Relaxed structures from a DFT study of interstitial H in amorphous In-Ga-Sn-Zn oxide (In:Ga:Sn:Zn = 2:1:1:2)

They can include metastable forms and reference structures, such as a clean host or a free molecule. Learned potentials proposed many of the starting structures, and made any amorphous part.

A periodic cell (Ga10HIn20O85Sn10Zn20, charge +1), relaxed in r2SCAN:
146
Lattice="12.1908 0 0 0 12.1908 0 0 0 12.1908" pbc="T T T"
Ga 8.116 3.808 0.006
O 11.877 0.801 0.147
O 8.499 7.53 0.36
Sn 3.838 1.432 0.47
O 5.577 0.454 0.627
O 2.255 2.6 0.595
O 8.419 2.094 0.695
Zn 3.378 7.209 0.711
O 5.353 7.306 0.987
O 9.833 11.201 1.028
O 3.444 5.317 1.145
Zn 5.525 5.285 1.19
O 11.186 6.176 1.219
In 0.337 2.702 1.318
In 12.052 8.272 1.429
In 8.579 9.517 1.4
Zn 5.778 10.941 1.489
O 2.049 8.27 1.586
Sn 2.454 10.302 1.702
O 2.953 0.093 1.808
O 8.231 4.461 1.838
O 0.414 10.388 1.758
In 8.845 6.506 2.092
O 4.432 9.773 2.294
In 11.297 11.957 2.282
O 10.203 8.624 2.429
O 10.81 3.479 2.538
O 7.355 10.671 2.642
Sn 8.724 2.631 2.662
O 1.267 4.337 2.659
O 3.792 2.624 2.871
O 0.435 1.375 2.984
Sn 11.741 5.305 3.044
In 5.398 7.782 2.959
Sn 3.259 4.715 3.11
O 5.357 5.085 3.101
O 7.512 7.774 3.184
O 9.824 1.062 3.281
Zn 2.295 1.234 3.274
O 6.936 1.667 3.289
O 0.238 7.188 3.468
O 3.456 6.824 3.607
Zn 1.96 8.003 3.652
O 9.995 6.155 3.795
Ga 7.215 12.041 3.759
O 2.258 10.013 3.854
O 5.347 11.941 4.095
Sn 4.954 1.692 4.25
Zn 4.304 10.246 4.31
In 11.279 2.238 4.424
Zn 6.668 4.481 4.371
O 11.545 11.41 4.369
In 10.618 8.171 4.46
O 8.553 3.42 4.593
O 11.648 4.379 4.984
O 5.302 8.287 4.98
Ga 0.855 10.512 4.968
O 3.096 1.12 5.059
O 2.845 4.776 5.12
Zn 7.289 7.87 5.175
O 5.597 3.148 5.364
O 7.615 5.825 5.398
O 8.017 12.155 5.381
O 0.055 8.969 5.511
In 9.644 5.101 5.584
O 9.313 9.434 5.585
In 9.92 11.487 5.636
In 3.986 6.681 5.708
O 10.127 1.625 6.139
In 7.92 1.954 6.112
O 0.459 2.102 6.088
In 1.226 4.118 6.241
O 4.004 10.493 6.189
O 10.548 7.007 6.494
O 2.462 7.978 6.455
O 1.311 11.299 6.559
Sn 2.064 1.024 6.821
O 5.91 0.956 6.835
Zn 4.467 3.576 6.951
O 4.945 5.433 6.976
In 0.454 7.591 7.012
O 7.375 7.798 7.176
Ga 4.894 11.735 7.184
O 2.637 2.957 7.413
In 6.975 5.608 7.366
In 9.321 8.556 7.519
Ga 11.28 1.491 7.624
O 7.176 3.32 7.571
O 9.425 4.732 7.629
O 0.558 5.56 7.611
Sn 3.39 9.313 7.684
O 10.546 11.744 7.738
O 3.497 0.425 8.102
O 8.214 1.204 8.241
O 4.598 7.815 8.239
O 0.709 0.917 8.424
Zn 10.725 5.802 8.424
O 11.613 8.909 8.413
Ga 6.338 1.686 8.536
Zn 6.336 8.871 8.451
In 0.295 10.96 8.454
O 8.288 10.137 8.627
O 4.998 10.419 8.582
Ga 8.95 11.845 8.798
O 4.886 2.906 8.934
O 10.655 2.392 9.13
In 8.78 3.355 9.068
O 2.135 9.986 9.091
O 9.48 7.347 9.323
Zn 2.975 2.3 9.365
O 6.99 5.309 9.374
Zn 1.282 5.571 9.482
O 2.059 7.329 9.453
Ga 3.881 7 9.712
O 6.059 0.412 9.887
Zn 4.263 11.831 9.887
O 11.667 6.166 10.12
O 1.837 3.849 10.201
O 6.764 8.187 10.241
Sn 11.123 8.16 10.242
Sn 5.681 4.095 10.375
O 4.137 5.38 10.436
O 12.023 11.189 10.46
O 7.343 2.777 10.557
Zn 8.047 9.683 10.563
O 9.087 12.147 10.643
H 1.018 3.578 10.73
Ga 2.08 8.996 10.75
O 3.019 0.817 10.836
Zn 11.312 1.915 10.83
In 7.999 6.546 10.757
O 9.262 4.7 11.014
O 9.926 9.479 11.142
O 3.793 8.215 11.177
Zn 1.303 12.062 11.437
O 0.425 8.435 11.523
Ga 10.529 11.273 11.531
In 7.272 0.78 11.567
O 11.947 3.519 11.697
Zn 11.035 5.183 11.744
Zn 2.99 4.186 11.838
Zn 5.72 8.622 11.815
O 4.728 3.087 11.874
O 6.688 5.031 11.93
O 2.465 10.493 11.863
O 6.971 10.154 12.181

A periodic cell (Ga10HIn20O85Sn10Zn20, charge +1), relaxed in HSE06:
146
Lattice="12.1908 0 0 0 12.1908 0 0 0 12.1908" pbc="T T T"
Ga 8.121 3.824 0.02
O 6.973 10.098 0.023
O 11.909 0.832 0.198
Sn 3.833 1.4 0.419
O 8.493 7.518 0.371
O 5.572 0.442 0.589
O 2.29 2.591 0.629
O 8.395 2.109 0.7
Zn 3.375 7.205 0.739
O 5.346 7.305 1.033
O 9.861 11.169 1.018
O 3.45 5.309 1.156
Zn 5.532 5.3 1.214
O 11.194 6.185 1.218
In 0.365 2.717 1.33
In 12.039 8.279 1.424
In 8.574 9.52 1.424
Zn 5.79 10.94 1.482
O 2.036 8.284 1.58
Sn 2.442 10.304 1.694
O 2.963 0.087 1.786
O 0.413 10.39 1.757
O 8.243 4.468 1.851
In 8.836 6.517 2.107
O 4.42 9.79 2.304
In 11.309 11.979 2.257
O 10.192 8.618 2.431
O 10.823 3.494 2.53
O 7.365 10.704 2.64
Sn 8.727 2.639 2.662
O 1.268 4.361 2.658
O 3.782 2.651 2.931
O 0.445 1.386 2.99
Sn 11.734 5.311 3.034
In 5.379 7.814 2.984
Sn 3.257 4.722 3.117
O 5.343 5.078 3.122
O 7.493 7.763 3.198
O 9.845 1.09 3.254
Zn 2.312 1.249 3.253
O 6.936 1.691 3.295
O 0.222 7.189 3.44
O 3.436 6.829 3.601
Zn 1.939 8.011 3.637
O 9.992 6.162 3.801
O 2.24 10.036 3.839
Ga 7.215 12.069 3.757
O 5.353 11.973 4.098
Sn 4.947 1.707 4.272
Zn 4.243 10.33 4.292
O 11.523 11.394 4.344
In 11.288 2.249 4.414
Zn 6.659 4.465 4.384
In 10.621 8.172 4.454
O 8.573 3.405 4.596
O 11.644 4.391 4.969
O 5.294 8.227 5.004
Ga 0.835 10.521 4.955
O 3.103 1.088 5.059
O 2.825 4.799 5.118
Zn 7.256 7.807 5.185
O 5.583 3.149 5.384
O 7.622 5.787 5.429
O 8.05 12.175 5.357
O 0.095 8.937 5.461
In 9.649 5.094 5.584
O 9.37 9.441 5.612
In 9.935 11.485 5.642
In 3.957 6.675 5.698
O 10.157 1.61 6.138
In 7.959 1.95 6.117
O 0.478 2.131 6.05
In 1.215 4.128 6.229
O 4 10.467 6.189
O 10.551 7.01 6.502
O 2.468 7.964 6.505
O 1.274 11.316 6.543
O 5.917 0.936 6.82
Sn 2.041 1.037 6.797
Zn 4.445 3.595 6.956
O 4.93 5.45 6.972
In 0.449 7.604 6.996
O 7.375 7.775 7.183
Ga 4.869 11.739 7.161
O 2.621 2.961 7.403
In 6.942 5.601 7.375
In 9.305 8.541 7.515
O 7.203 3.311 7.561
O 9.506 4.663 7.614
O 0.582 5.582 7.594
Ga 11.246 1.47 7.652
Sn 3.402 9.307 7.699
O 10.529 11.729 7.748
O 3.476 0.434 8.068
O 8.211 1.187 8.229
O 4.6 7.832 8.286
O 0.692 0.922 8.387
Zn 10.74 5.811 8.399
O 11.642 8.91 8.413
Ga 6.338 1.689 8.502
Zn 6.343 8.868 8.462
In 0.3 10.969 8.457
O 8.27 10.114 8.623
O 4.99 10.432 8.563
Ga 8.923 11.824 8.793
O 4.902 2.923 8.918
In 8.783 3.361 9.064
O 2.131 9.974 9.085
O 10.619 2.342 9.169
Zn 2.982 2.319 9.344
O 9.496 7.338 9.309
O 7.027 5.286 9.374
Zn 1.285 5.578 9.472
O 2.078 7.325 9.514
Ga 3.896 7.007 9.751
O 6.047 0.444 9.872
Zn 4.257 11.85 9.85
O 11.671 6.169 10.114
O 1.856 3.863 10.212
Sn 11.137 8.146 10.218
O 6.777 8.158 10.247
Sn 5.698 4.088 10.373
O 4.175 5.379 10.438
O 11.978 11.271 10.441
O 7.359 2.789 10.55
Zn 8.04 9.671 10.576
O 9.017 12.086 10.648
H 1.041 3.596 10.74
O 3 0.812 10.816
In 8.023 6.538 10.757
Ga 2.083 8.981 10.755
Zn 11.323 1.921 10.867
O 9.266 4.709 11.033
O 9.931 9.449 11.104
O 3.801 8.217 11.21
In 7.253 0.825 11.543
O 0.403 8.462 11.516
Ga 10.486 11.228 11.504
Zn 1.277 12.051 11.468
O 11.981 3.527 11.707
Zn 11.05 5.181 11.747
O 4.73 3.046 11.829
Zn 3.021 4.172 11.849
Zn 5.742 8.576 11.835
O 6.682 5.017 11.937
O 2.44 10.486 11.864

A periodic cell (Ga10HIn20O85Sn10Zn20, charge +1), relaxed in r2SCAN:
146
Lattice="12.1908 0 0 0 12.1908 0 0 0 12.1908" pbc="T T T"
Ga 8.087 3.808 0.003
O 6.945 10.175 0.004
O 11.911 0.616 0.388
O 8.504 7.515 0.366
O 2.138 2.597 0.541
Sn 3.791 1.47 0.554
O 5.535 0.477 0.669
O 8.356 2.099 0.697
Zn 3.352 7.186 0.69
O 5.327 7.309 0.976
O 3.399 5.288 1.097
O 9.781 11.209 1.069
Zn 5.489 5.289 1.199
O 11.21 6.155 1.203
In 0.229 2.51 1.316
In 12.048 8.232 1.443
In 8.582 9.517 1.385
Zn 5.764 10.953 1.499
O 2.056 8.238 1.614
Sn 2.434 10.273 1.744
O 2.878 0.079 1.826
O 8.235 4.459 1.83
O 0.4 10.285 1.861
In 8.806 6.514 2.124
O 4.414 9.791 2.306
In 11.288 11.883 2.33
O 10.176 8.576 2.444
O 10.796 3.444 2.483
Sn 8.691 2.614 2.657
O 1.242 4.279 2.655
O 7.323 10.611 2.668
O 3.769 2.549 2.768
In 5.363 7.87 2.935
Sn 11.732 5.264 3.022
O 0.416 1.343 3.083
Sn 3.213 4.707 3.065
O 5.302 4.96 3.081
O 7.455 7.751 3.194
O 9.79 1.044 3.271
Zn 2.261 1.18 3.327
O 6.918 1.623 3.261
O 0.24 7.145 3.475
O 3.471 6.821 3.583
Zn 1.949 7.994 3.687
O 9.998 6.129 3.785
Ga 7.201 12 3.764
O 2.27 10.017 3.914
O 5.329 11.922 4.106
Sn 4.947 1.676 4.168
In 11.23 2.23 4.41
Zn 6.629 4.482 4.386
Zn 4.294 10.244 4.386
O 11.523 11.364 4.408
In 10.656 8.157 4.479
O 8.521 3.417 4.582
O 11.61 4.338 4.973
O 5.266 8.342 4.978
Ga 0.854 10.518 5.023
O 3.108 1.143 5.072
O 2.827 4.766 5.075
Zn 7.255 7.875 5.175
O 5.642 3.053 5.361
O 7.587 5.835 5.372
O 7.965 12.134 5.399
O 0.114 8.936 5.53
In 9.614 5.107 5.577
O 9.34 9.432 5.588
In 9.88 11.491 5.644
In 3.995 6.67 5.675
O 10.055 1.592 6.066
In 7.839 1.95 6.103
O 0.419 2.071 6.114
In 1.213 4.114 6.202
O 3.961 10.545 6.266
O 10.566 7.016 6.493
O 2.493 7.966 6.461
O 1.242 11.385 6.611
Sn 2.078 1.065 6.84
Zn 4.511 3.551 6.94
O 4.989 5.407 6.891
O 5.952 0.929 6.957
In 0.492 7.596 7.08
O 7.373 7.823 7.17
Ga 4.88 11.755 7.285
O 2.655 2.98 7.356
In 7.009 5.622 7.375
Ga 11.242 1.518 7.506
In 9.329 8.559 7.521
O 7.184 3.324 7.594
O 9.27 4.887 7.639
O 0.52 5.53 7.583
Sn 3.406 9.288 7.719
O 10.578 11.808 7.752
O 3.465 0.466 8.172
O 8.299 1.255 8.298
O 4.625 7.795 8.258
Zn 10.716 5.812 8.398
O 11.608 8.936 8.432
O 0.682 1.046 8.524
Zn 6.353 8.881 8.475
In 0.289 11.003 8.517
Ga 6.403 1.707 8.62
O 8.321 10.16 8.619
O 4.974 10.414 8.655
O 10.805 2.731 8.834
Ga 8.981 11.861 8.832
O 4.915 2.921 8.927
In 8.823 3.371 9.063
O 2.117 9.966 9.099
O 9.473 7.371 9.345
Zn 3.092 2.281 9.385
O 6.875 5.405 9.393
Zn 1.296 5.494 9.438
O 2.024 7.283 9.361
Ga 3.835 6.971 9.688
O 6.068 0.403 9.925
Zn 0.213 2.55 9.865
Zn 4.273 11.815 9.986
O 1.789 3.723 10.073
O 11.664 6.154 10.105
Sn 11.113 8.183 10.262
O 6.799 8.259 10.263
Sn 5.658 4.116 10.385
O 4.063 5.352 10.43
O 7.322 2.792 10.52
O 12.048 11.232 10.503
Zn 8.101 9.749 10.592
O 9.043 12.097 10.683
In 7.971 6.574 10.753
Ga 2.066 9.014 10.769
O 3.025 0.796 10.905
O 9.225 4.695 10.991
O 3.754 8.185 11.149
O 9.974 9.528 11.191
H 0.634 3.843 11.493
O 0.443 8.394 11.528
In 7.254 0.763 11.61
Ga 10.572 11.425 11.607
Zn 1.299 12.072 11.554
O 11.915 3.534 11.679
Zn 10.936 5.257 11.722
Zn 2.93 4.148 11.76
Zn 5.701 8.636 11.805
O 4.669 3.081 11.854
O 6.662 5.029 11.944
O 2.458 10.472 11.905

A periodic cell (Ga10HIn20O85Sn10Zn20, charge +1), relaxed in HSE06:
146
Lattice="12.1908 0 0 0 12.1908 0 0 0 12.1908" pbc="T T T"
Ga 8.1 3.826 0.014
O 6.954 10.12 0.029
O 11.916 0.621 0.404
O 8.508 7.498 0.376
Sn 3.785 1.441 0.514
O 5.532 0.467 0.631
O 2.155 2.584 0.564
O 8.331 2.117 0.705
Zn 3.352 7.177 0.719
O 5.325 7.291 1.013
O 3.398 5.276 1.113
O 9.812 11.179 1.069
Zn 5.485 5.282 1.215
O 11.245 6.161 1.199
In 0.236 2.51 1.315
In 12.039 8.235 1.441
In 8.586 9.521 1.395
Zn 5.777 10.95 1.487
O 2.046 8.245 1.612
Sn 2.431 10.27 1.739
O 2.891 0.072 1.808
O 8.25 4.463 1.841
O 0.405 10.281 1.874
In 8.782 6.522 2.144
O 4.407 9.795 2.303
In 11.3 11.891 2.322
O 10.165 8.568 2.447
O 10.813 3.458 2.474
Sn 8.683 2.618 2.66
O 1.247 4.295 2.67
O 7.334 10.634 2.662
O 3.768 2.56 2.808
In 5.342 7.882 2.949
Sn 11.73 5.269 3.009
O 0.419 1.353 3.084
Sn 3.21 4.706 3.078
O 5.284 4.953 3.1
O 9.808 1.075 3.244
O 7.427 7.735 3.211
Zn 2.272 1.198 3.303
O 6.913 1.629 3.27
O 0.224 7.141 3.463
O 3.454 6.821 3.588
Zn 1.929 7.998 3.67
O 9.996 6.132 3.781
Ga 7.195 12.009 3.767
O 2.266 10.03 3.905
O 5.331 11.932 4.122
Sn 4.938 1.674 4.183
In 11.236 2.243 4.397
Zn 6.603 4.469 4.411
Zn 4.268 10.265 4.388
O 11.518 11.365 4.395
In 10.655 8.159 4.471
O 8.527 3.404 4.583
O 11.6 4.345 4.966
O 5.24 8.324 4.984
Ga 0.85 10.529 5.013
O 3.102 1.126 5.072
O 2.808 4.785 5.082
Zn 7.208 7.829 5.186
O 5.627 3.035 5.374
O 7.589 5.811 5.389
O 7.999 12.146 5.377
O 0.146 8.919 5.479
In 9.61 5.103 5.565
O 9.396 9.448 5.612
In 9.9 11.496 5.65
In 3.963 6.671 5.673
O 10.074 1.582 6.051
In 7.866 1.939 6.101
O 0.42 2.096 6.11
In 1.199 4.13 6.2
O 3.945 10.52 6.281
O 10.562 7.028 6.491
O 2.489 7.946 6.524
O 1.216 11.406 6.601
Sn 2.066 1.078 6.825
O 5.97 0.894 6.944
Zn 4.493 3.579 6.936
O 5.005 5.427 6.859
In 0.467 7.61 7.047
O 7.371 7.813 7.172
O 2.642 2.988 7.344
Ga 4.862 11.751 7.271
In 7.01 5.611 7.383
Ga 11.243 1.518 7.5
In 9.31 8.563 7.516
O 7.201 3.308 7.579
O 9.279 4.878 7.625
O 0.535 5.56 7.573
Sn 3.408 9.28 7.744
O 10.577 11.812 7.756
O 3.459 0.481 8.143
O 8.302 1.249 8.294
O 4.617 7.802 8.301
Zn 10.706 5.837 8.382
O 11.633 8.936 8.427
O 0.682 1.057 8.505
Zn 6.349 8.867 8.489
In 0.297 11.013 8.515
Ga 6.401 1.705 8.585
O 8.324 10.159 8.622
O 4.969 10.42 8.646
O 10.793 2.723 8.827
Ga 8.981 11.859 8.838
O 4.93 2.933 8.915
In 8.822 3.37 9.048
O 2.113 9.956 9.101
O 9.482 7.386 9.335
Zn 3.097 2.301 9.366
O 6.904 5.382 9.397
Zn 1.284 5.516 9.439
O 2.048 7.29 9.46
Ga 3.855 6.975 9.739
Zn 0.205 2.56 9.85
O 6.064 0.432 9.915
Zn 4.277 11.831 9.963
O 1.784 3.735 10.079
O 11.652 6.172 10.097
Sn 11.12 8.193 10.244
O 6.811 8.23 10.269
Sn 5.674 4.106 10.387
O 4.093 5.34 10.433
O 7.343 2.805 10.514
O 12.021 11.272 10.482
Zn 8.097 9.736 10.597
O 9.018 12.093 10.691
In 7.994 6.565 10.753
Ga 2.066 8.981 10.774
O 3.014 0.787 10.891
O 9.233 4.707 11.005
O 3.775 8.189 11.19
O 9.976 9.526 11.163
H 0.653 3.818 11.468
O 0.416 8.413 11.529
In 7.243 0.817 11.585
Ga 10.553 11.412 11.596
Zn 1.284 12.046 11.563
O 11.937 3.531 11.682
Zn 10.959 5.256 11.722
O 4.668 3.047 11.823
Zn 2.948 4.135 11.771
Zn 5.724 8.593 11.827
O 2.434 10.452 11.91
O 6.656 5.01 11.952

A periodic cell (Ga10HIn20O85Sn10Zn20, charge -1), relaxed in r2SCAN:
146
Lattice="12.1908 0 0 0 12.1908 0 0 0 12.1908" pbc="T T T"
Ga 8.084 3.805 0.02
O 6.971 10.192 0.075
Sn 3.744 1.369 0.32
O 11.871 0.531 0.354
O 8.392 7.533 0.391
O 2.111 2.506 0.473
O 5.505 0.449 0.56
O 8.302 2.084 0.727
Zn 3.352 7.203 0.669
O 5.323 7.315 0.974
O 3.375 5.302 1.076
O 9.733 11.199 1.108
In 0.164 2.533 1.21
Zn 5.445 5.277 1.199
O 11.07 6.163 1.187
In 12.01 8.228 1.403
In 8.519 9.523 1.501
Zn 5.766 11.009 1.526
O 2.729 0.105 1.643
O 2.044 8.241 1.586
Sn 2.412 10.271 1.702
O 0.367 10.265 1.812
O 8.201 4.425 1.858
In 8.795 6.49 2.1
O 4.42 9.825 2.32
In 11.292 11.886 2.322
O 10.727 3.441 2.541
O 10.154 8.586 2.452
O 1.175 4.337 2.559
H 4.667 0.481 2.745
Sn 8.678 2.557 2.7
O 7.232 10.631 2.782
O 3.639 2.794 2.898
O 0.397 1.397 2.998
Sn 11.667 5.261 2.995
In 5.344 7.779 2.95
Sn 3.137 4.769 3.063
O 5.292 5.167 3.122
Zn 2.267 1.335 3.159
O 7.463 7.778 3.191
O 9.831 1.023 3.322
O 7.007 1.467 3.4
O 0.192 7.139 3.376
O 3.393 6.878 3.578
Zn 1.866 8.029 3.688
O 9.957 6.142 3.797
O 2.274 10.044 3.824
Sn 4.91 1.569 4.05
Ga 7.213 11.879 4.044
In 11.266 2.262 4.4
Zn 6.554 4.457 4.409
Zn 4.304 10.175 4.356
O 11.601 11.35 4.367
In 10.688 8.165 4.464
O 8.496 3.401 4.609
O 5.49 11.752 4.862
O 3.047 1.042 4.963
O 11.607 4.38 4.985
O 5.256 8.284 4.993
Ga 0.933 10.528 4.997
O 2.706 4.889 5.069
Zn 7.227 7.803 5.165
O 5.582 2.968 5.265
O 7.566 5.806 5.375
O 0.292 8.853 5.386
In 9.597 5.093 5.577
O 9.521 9.503 5.626
O 8.123 12.088 5.58
In 3.954 6.623 5.666
In 10.062 11.562 5.698
O 10.128 1.657 6.111
In 7.852 1.944 6.135
O 0.461 2.119 6.085
O 3.674 10.489 6.162
In 1.205 4.141 6.252
O 10.607 7.037 6.464
O 2.525 7.87 6.579
O 1.118 11.435 6.577
Sn 2.102 1.053 6.757
O 5.014 5.35 6.823
Ga 4.966 11.747 6.798
Zn 4.6 3.462 6.921
O 6.066 0.987 7.016
In 0.501 7.604 7.052
O 7.427 7.834 7.14
O 2.703 2.974 7.299
In 7.006 5.626 7.393
In 9.376 8.576 7.508
Ga 11.339 1.588 7.553
O 7.203 3.364 7.61
O 0.529 5.557 7.635
O 9.264 4.941 7.652
Sn 3.49 9.283 7.693
O 10.64 11.871 7.81
O 3.596 0.422 7.905
O 4.7 7.8 8.3
O 5.137 10.453 8.308
O 8.369 1.31 8.377
Zn 10.754 5.793 8.408
Zn 6.44 8.945 8.444
O 11.672 8.947 8.416
O 0.774 1.081 8.504
In 0.368 11.052 8.53
O 8.403 10.167 8.636
Ga 6.432 1.697 8.672
O 10.879 2.857 8.81
Ga 9.027 11.881 8.837
O 4.911 2.898 8.935
In 8.854 3.392 9.079
O 2.229 10.008 9.088
Zn 3.001 2.347 9.29
O 9.5 7.394 9.332
O 6.79 5.477 9.414
Zn 1.315 5.553 9.509
O 2.075 7.327 9.456
Zn 4.307 11.863 9.633
Ga 3.902 6.992 9.721
O 6.105 0.354 9.925
O 1.811 3.774 10.047
Zn 0.128 2.797 10.09
O 11.665 6.158 10.124
Sn 11.145 8.194 10.248
O 6.847 8.334 10.259
Sn 5.626 4.113 10.393
O 7.308 2.788 10.514
O 4.053 5.365 10.451
O 12.041 11.155 10.489
Zn 8.164 9.785 10.643
O 3.008 0.749 10.688
In 7.97 6.601 10.746
Ga 2.103 8.992 10.735
O 9.047 12.031 10.707
O 9.165 4.739 10.974
O 3.829 8.228 11.16
O 10.016 9.485 11.256
O 0.47 8.371 11.517
Zn 1.284 12.037 11.521
In 7.272 0.736 11.606
O 11.597 3.391 11.736
Zn 10.979 5.164 11.72
Ga 10.592 11.397 11.655
O 4.612 3.066 11.827
Zn 2.816 4.129 11.78
Zn 5.754 8.654 11.831
O 2.443 10.452 11.872
O 6.63 4.992 11.966

A periodic cell (Ga10HIn20O85Sn10Zn20, charge -1), relaxed in HSE06:
146
Lattice="12.1908 0 0 0 12.1908 0 0 0 12.1908" pbc="T T T"
Ga 8.09 3.823 0.032
O 6.977 10.132 0.093
Sn 3.745 1.336 0.287
O 11.866 0.536 0.36
O 8.408 7.509 0.39
O 5.506 0.428 0.523
O 2.132 2.483 0.507
O 8.286 2.105 0.731
Zn 3.344 7.196 0.688
O 5.312 7.298 0.998
O 3.367 5.292 1.092
O 9.763 11.168 1.11
In 0.173 2.532 1.22
Zn 5.429 5.268 1.208
O 11.076 6.177 1.205
In 12 8.238 1.411
In 8.524 9.524 1.508
Zn 5.777 10.99 1.505
O 2.755 0.09 1.636
O 2.031 8.248 1.584
Sn 2.409 10.268 1.705
O 0.371 10.267 1.826
O 8.222 4.434 1.865
In 8.797 6.498 2.114
O 4.412 9.822 2.315
In 11.297 11.892 2.318
O 10.739 3.456 2.548
O 10.145 8.582 2.463
O 1.175 4.365 2.579
H 4.676 0.559 2.711
Sn 8.681 2.57 2.702
O 7.245 10.648 2.77
O 0.4 1.403 2.997
O 3.622 2.833 2.962
Sn 11.662 5.268 2.998
In 5.34 7.753 2.962
Zn 2.277 1.349 3.135
Sn 3.125 4.788 3.085
O 5.28 5.182 3.139
O 7.451 7.758 3.198
O 9.846 1.05 3.289
O 7.009 1.496 3.393
O 0.176 7.143 3.375
O 3.378 6.878 3.585
Zn 1.853 8.031 3.672
O 9.958 6.147 3.81
O 2.266 10.046 3.82
Ga 7.204 11.908 4.016
Sn 4.898 1.584 4.059
Zn 4.298 10.186 4.338
In 11.268 2.264 4.393
Zn 6.522 4.46 4.44
O 11.589 11.353 4.364
In 10.684 8.158 4.468
O 8.516 3.384 4.619
O 5.485 11.773 4.837
O 3.046 1.031 4.955
O 11.598 4.38 4.986
O 5.247 8.255 4.987
Ga 0.918 10.523 4.985
O 2.685 4.921 5.088
Zn 7.205 7.77 5.174
O 5.569 2.959 5.28
O 7.575 5.782 5.395
O 0.289 8.845 5.374
O 8.147 12.098 5.531
In 9.595 5.076 5.572
O 9.545 9.496 5.644
In 3.93 6.64 5.677
In 10.065 11.547 5.705
O 10.15 1.634 6.104
In 7.883 1.927 6.135
O 0.468 2.13 6.072
In 1.193 4.144 6.249
O 3.713 10.463 6.162
O 10.602 7.043 6.486
O 2.518 7.877 6.614
O 1.138 11.417 6.564
Sn 2.099 1.05 6.738
O 5.031 5.369 6.791
Ga 4.973 11.745 6.784
Zn 4.573 3.491 6.914
O 6.108 0.953 7.004
In 0.492 7.613 7.042
O 7.422 7.82 7.148
O 2.689 2.971 7.289
In 7.01 5.608 7.402
Ga 11.35 1.572 7.549
In 9.354 8.578 7.511
O 7.223 3.345 7.602
O 9.279 4.916 7.645
O 0.535 5.572 7.623
Sn 3.488 9.294 7.705
O 10.64 11.857 7.806
O 3.607 0.429 7.866
O 4.675 7.811 8.323
O 5.131 10.454 8.312
O 8.384 1.305 8.377
Zn 10.739 5.837 8.386
O 11.693 8.942 8.423
O 0.788 1.053 8.457
Zn 6.423 8.926 8.454
In 0.375 11.05 8.519
Ga 6.438 1.709 8.639
O 8.405 10.168 8.64
O 10.876 2.814 8.826
Ga 9.034 11.878 8.848
O 4.921 2.914 8.919
In 8.862 3.381 9.071
O 2.222 9.994 9.088
Zn 3.001 2.369 9.275
O 9.504 7.407 9.327
O 6.816 5.454 9.418
Zn 1.294 5.56 9.504
O 2.077 7.32 9.506
Zn 4.317 11.886 9.604
Ga 3.897 6.993 9.748
O 6.104 0.392 9.911
Zn 0.105 2.843 10.111
O 1.806 3.779 10.056
O 11.648 6.174 10.122
Sn 11.147 8.203 10.239
O 6.852 8.305 10.26
Sn 5.635 4.105 10.392
O 4.076 5.359 10.447
O 7.321 2.8 10.504
O 12.019 11.191 10.466
Zn 8.156 9.772 10.646
O 3.002 0.743 10.673
In 7.987 6.593 10.742
Ga 2.097 8.979 10.745
O 9.027 12.037 10.719
O 9.168 4.74 10.981
O 3.826 8.224 11.183
O 10.018 9.49 11.228
O 0.446 8.386 11.522
Zn 1.268 12.018 11.523
In 7.263 0.795 11.58
Ga 10.581 11.398 11.648
Zn 10.975 5.189 11.733
O 4.606 3.032 11.795
O 11.624 3.427 11.772
Zn 2.827 4.105 11.797
Zn 5.766 8.61 11.841
O 2.422 10.441 11.881
O 6.617 4.966 11.975
